Relaxed structures: F-43m CdTe(110) on Pnma YF3(111)

2 cells of CdTe(110) on 1 of YF3(111), with [1-12] along [10-1]; the film is strained by +2.5% and −3.7% in the plane and +1.1% along its normal. The learned potential PET-MAD placed the film on the substrate, for up to three pairs of terminations. DFT then relaxed up to 6 Å on each side of the interface, with the rest of the substrate held and the rest of the film rigid, and the same atoms of each slab alone.

The strained slab of F-43m CdTe(110) alone (20 Cd and 20 Te atoms), relaxed in r2SCAN+rVV10:
40
Lattice="7.7075 0 0 2.4434 7.7188 0 0 0 34.56" pbc="T T F"
Te 2.868 3.454 6.582
Te 7.943 7.313 6.582
Cd 3.122 0.806 7.374
Cd 8.198 4.665 7.374
Cd 6.57 0.444 9.033
Cd 3.938 4.304 9.033
Te 6.573 3.302 9.162
Te 3.94 7.161 9.162
Cd 2.753 0.509 11.447
Te 2.746 3.353 11.447
Cd 7.828 4.368 11.447
Te 7.821 7.212 11.447
Cd 6.606 0.509 13.78
Te 6.599 3.353 13.78
Cd 3.974 4.368 13.78
Te 3.967 7.212 13.78
Cd 2.753 0.509 16.114
Te 2.746 3.353 16.113
Cd 7.828 4.368 16.114
Te 7.821 7.212 16.113
Cd 6.606 0.509 18.447
Te 6.599 3.353 18.446
Cd 3.974 4.368 18.447
Te 3.967 7.212 18.446
Cd 2.753 0.509 20.78
Te 2.746 3.353 20.779
Cd 7.828 4.368 20.78
Te 7.821 7.212 20.779
Cd 6.606 0.509 23.113
Te 6.599 3.353 23.113
Cd 3.974 4.368 23.113
Te 3.967 7.212 23.113
Te 2.719 3.302 25.398
Te 7.794 7.161 25.398
Cd 2.716 0.444 25.526
Cd 7.791 4.304 25.526
Cd 6.976 0.806 27.186
Cd 4.344 4.665 27.186
Te 6.721 3.454 27.978
Te 4.089 7.313 27.978
